Relaxed point defects in V5SiC2 (I4/mcm)

Each is one defect in a periodic cell, named by the atoms that it adds and removes. Nearby atoms may have rearranged, and its site needn't be the most stable one. Unless it was free, the lattice is the bulk crystal's, which may come from another functional.

Y in place of one V atom (C20Si10V49Y), relaxed in r2SCAN:
80
Lattice="8.5505 2.8502 -5.2182 -2.8502 8.5505 -5.2182 -2.8502 8.5505 5.2182" pbc="T T T"
V 3.75 10.489 -9.035
V 6.555 7.683 -6.642
V 4.795 9.468 -6.615
V 1.966 10.515 -6.613
V 3.75 12.303 -6.623
V 0.042 11.382 -5.255
V 5.68 5.708 -5.225
C 2.026 6.543 -5.201
C -0.827 7.71 -5.213
C 4.859 7.731 -5.225
V 2.864 8.555 -5.215
C 0.86 9.38 -5.218
C 3.689 10.579 -5.222
C 2.03 12.235 -5.225
C 4.871 13.425 -5.209
V 2.849 14.251 -5.215
C 0.831 15.075 -5.212
C 3.672 16.278 -5.198
C 2.014 17.925 -5.211
V 2.849 19.925 -5.225
V 7.527 4.675 -3.86
V 4.803 3.743 -3.818
V 1.964 4.815 -3.806
V -1.96 6.596 -3.818
V 3.748 6.597 -3.819
V 0.906 7.658 -3.822
V 6.567 7.704 -3.84
V -0.85 9.419 -3.838
V 4.804 9.457 -3.831
V 1.991 10.503 -3.835
V 3.752 12.3 -3.832
V 0.912 13.345 -3.837
V -0.9 15.159 -3.829
V 1.954 16.202 -3.823
Y -2.022 12.228 -3.716
Si 2.856 2.849 -2.606
Si 0 5.708 -2.609
Si 5.717 5.72 -2.615
Si -2.834 8.566 -2.613
Si 2.863 8.552 -2.608
Si 0.106 11.355 -2.553
Si 5.698 11.404 -2.615
Si 2.846 14.249 -2.613
Si -2.894 14.354 -2.552
Si 0.003 17.097 -2.605
V 0.892 3.744 -1.41
V 3.762 4.813 -1.408
V 1.964 6.605 -1.408
V -0.883 7.66 -1.393
V 4.802 7.655 -1.389
V 0.932 9.431 -1.37
V 3.754 10.501 -1.391
V 1.981 12.3 -1.374
V 4.821 13.373 -1.402
V 0.899 15.149 -1.385
V -1.934 16.219 -1.37
V -1.923 10.486 -1.338
V -3.767 12.326 -1.337
V -0.868 13.38 -1.324
C 0.883 1.911 -0.101
C -0.935 3.739 -0.107
C 2.061 4.909 -0.078
V -0.021 5.74 -0.038
C -2.029 6.56 -0.008
C 0.837 7.723 0.001
V 2.857 8.545 0.007
V -2.852 8.562 0.001
C -0.817 9.383 0.018
C 2.036 10.568 0.024
V 0.019 11.399 0.025
C -2.006 12.242 0.011
C 3.665 12.207 -0.038
C 0.843 13.417 0.015
V -2.852 14.26 0.024
V -0.9 7.682 1.383
V 0.901 9.446 1.399
V -1.957 10.516 1.404
V -3.741 12.294 1.404
V -1.979 6.615 3.845
V -0.869 9.409 3.802

Y in place of one Si atom (C20Si9V50Y), relaxed in r2SCAN:
80
Lattice="8.5505 2.8502 -5.2182 -2.8502 8.5505 -5.2182 -2.8502 8.5505 5.2182" pbc="T T T"
V 3.737 10.523 -9.066
V 6.588 7.652 -6.598
V 4.768 9.426 -6.561
V 1.974 10.517 -6.627
V 3.747 12.283 -6.597
C 0.874 9.4 -5.27
V 0.019 11.432 -5.253
V 5.696 5.702 -5.221
C 2.006 6.55 -5.205
C -0.888 7.716 -5.188
C 4.862 7.709 -5.21
V 2.852 8.55 -5.214
C 3.683 10.566 -5.2
C 2.023 12.241 -5.225
C 4.852 13.411 -5.204
V 2.841 14.242 -5.222
C 0.823 15.08 -5.228
C 3.673 16.233 -5.229
C 1.995 17.938 -5.238
V 5.68 11.395 -5.117
V -0.759 9.61 -4.023
V 7.615 4.822 -3.874
V -2.004 6.426 -3.914
V 4.811 3.747 -3.836
V 1.961 4.826 -3.82
V 3.741 6.601 -3.824
V 6.587 7.649 -3.809
V 0.857 7.678 -3.823
V 4.797 9.427 -3.795
V 1.96 10.521 -3.827
V -1.963 12.287 -3.826
V 3.73 12.297 -3.815
V 0.901 13.36 -3.831
V -0.883 15.137 -3.807
V 1.932 16.182 -3.837
Si 2.861 2.862 -2.619
Si -0.003 5.685 -2.619
Si 5.697 5.695 -2.607
Si 2.823 8.547 -2.608
Y -2.385 8.555 -2.608
Si 0.002 11.425 -2.595
Si 5.689 11.401 -2.607
Si -2.845 14.244 -2.597
Si 2.84 14.258 -2.608
Si 0.002 17.106 -2.614
V 0.9 3.749 -1.398
V 3.743 4.821 -1.399
V 1.962 6.582 -1.386
V 4.797 7.656 -1.403
V 0.863 9.432 -1.387
V 3.72 10.505 -1.405
V -3.763 12.311 -1.383
V 1.95 12.298 -1.396
V -0.88 13.384 -1.382
V 4.796 13.371 -1.416
V 0.881 15.145 -1.392
V -1.958 16.215 -1.392
V -1.992 10.68 -1.296
V -0.762 7.491 -1.191
C 0.815 2.032 -0.077
V 5.676 11.404 -0.098
C -0.84 3.689 -0.002
C 2.021 4.863 0.007
V 0.016 5.67 0.038
V 2.847 8.551 -0.004
C -0.881 9.391 -0.026
C 2.005 10.563 -0.008
V 0.006 11.414 0.011
C 3.677 12.235 -0.02
C -2.011 12.279 0.025
C 0.837 13.426 0.002
V -2.852 14.261 0
C -2.034 6.515 0.084
C 0.87 7.704 0.053
V -0.88 7.663 1.441
V 0.891 9.441 1.395
V -1.952 10.515 1.407
V -3.736 12.278 1.399
V -1.96 6.587 3.813
V -0.881 9.445 3.78

Y in place of one C atom (C19Si10V50Y), relaxed in r2SCAN:
80
Lattice="8.5505 2.8502 -5.2182 -2.8502 8.5505 -5.2182 -2.8502 8.5505 5.2182" pbc="T T T"
V 3.75 10.527 -9.069
Si 5.704 11.379 -7.836
V 6.574 7.699 -6.617
V 4.815 9.477 -6.593
V 1.974 10.523 -6.619
V 3.766 12.304 -6.628
C 2.051 12.199 -5.271
C 0.799 15.047 -5.281
V 5.67 5.701 -5.227
C 2.029 6.538 -5.234
C -0.83 7.684 -5.232
C 4.857 7.726 -5.229
V 2.867 8.557 -5.216
C 0.865 9.346 -5.219
C 3.686 10.589 -5.206
V 0.037 11.257 -5.232
C 4.886 13.427 -5.231
V 2.903 14.263 -5.238
C 3.693 16.276 -5.223
C 2.02 17.921 -5.233
V 2.856 19.902 -5.236
Y -0.782 13.473 -4.465
V 4.794 3.751 -3.843
V 7.57 4.704 -3.822
V 1.961 4.815 -3.839
V -1.957 6.573 -3.837
V 3.737 6.594 -3.841
V 0.906 7.639 -3.836
V 6.544 7.675 -3.826
V -0.872 9.381 -3.827
V 4.8 9.457 -3.827
V 1.981 10.494 -3.832
V 3.797 12.303 -3.831
V 1.953 16.203 -3.835
V -2.317 11.927 -3.732
V 1.305 13.275 -3.71
V -0.989 15.558 -3.709
Si -0.017 11.411 -2.658
Si -2.841 14.234 -2.654
Si 2.842 2.876 -2.587
Si 0.018 5.698 -2.592
Si 5.699 5.71 -2.626
Si 2.862 8.564 -2.625
Si 2.965 14.313 -2.567
Si 0.064 17.207 -2.567
V 3.835 4.803 -1.454
V 1.948 6.693 -1.459
V 0.819 3.668 -1.412
V -0.902 7.682 -1.417
V 4.803 7.652 -1.407
V 0.901 9.475 -1.412
V -1.944 10.479 -1.398
V 3.751 10.505 -1.409
V -3.761 12.291 -1.396
V 1.976 12.308 -1.405
V 4.829 13.34 -1.378
V -0.884 13.366 -1.393
V 0.905 15.156 -1.412
V -1.941 16.219 -1.394
C 0.79 7.76 -0.06
C 0.855 1.916 -0.035
C -0.92 3.703 -0.032
V -0.143 5.749 -0.017
C -2.059 6.578 0.004
V -2.845 8.577 0
V 2.857 8.601 -0.025
C -0.81 9.391 0.005
C 2.019 10.587 -0.015
V 0.008 11.408 -0.019
C -2.006 12.232 -0.012
C 3.66 12.2 -0.042
C 0.832 13.422 -0.02
V -2.839 14.25 -0.02
V -0.908 7.682 1.39
V 0.898 9.502 1.382
V -1.939 10.511 1.389
V -3.707 12.311 1.376
Si -2.841 8.548 2.607
V -1.951 6.583 3.813
V -0.875 9.406 3.801
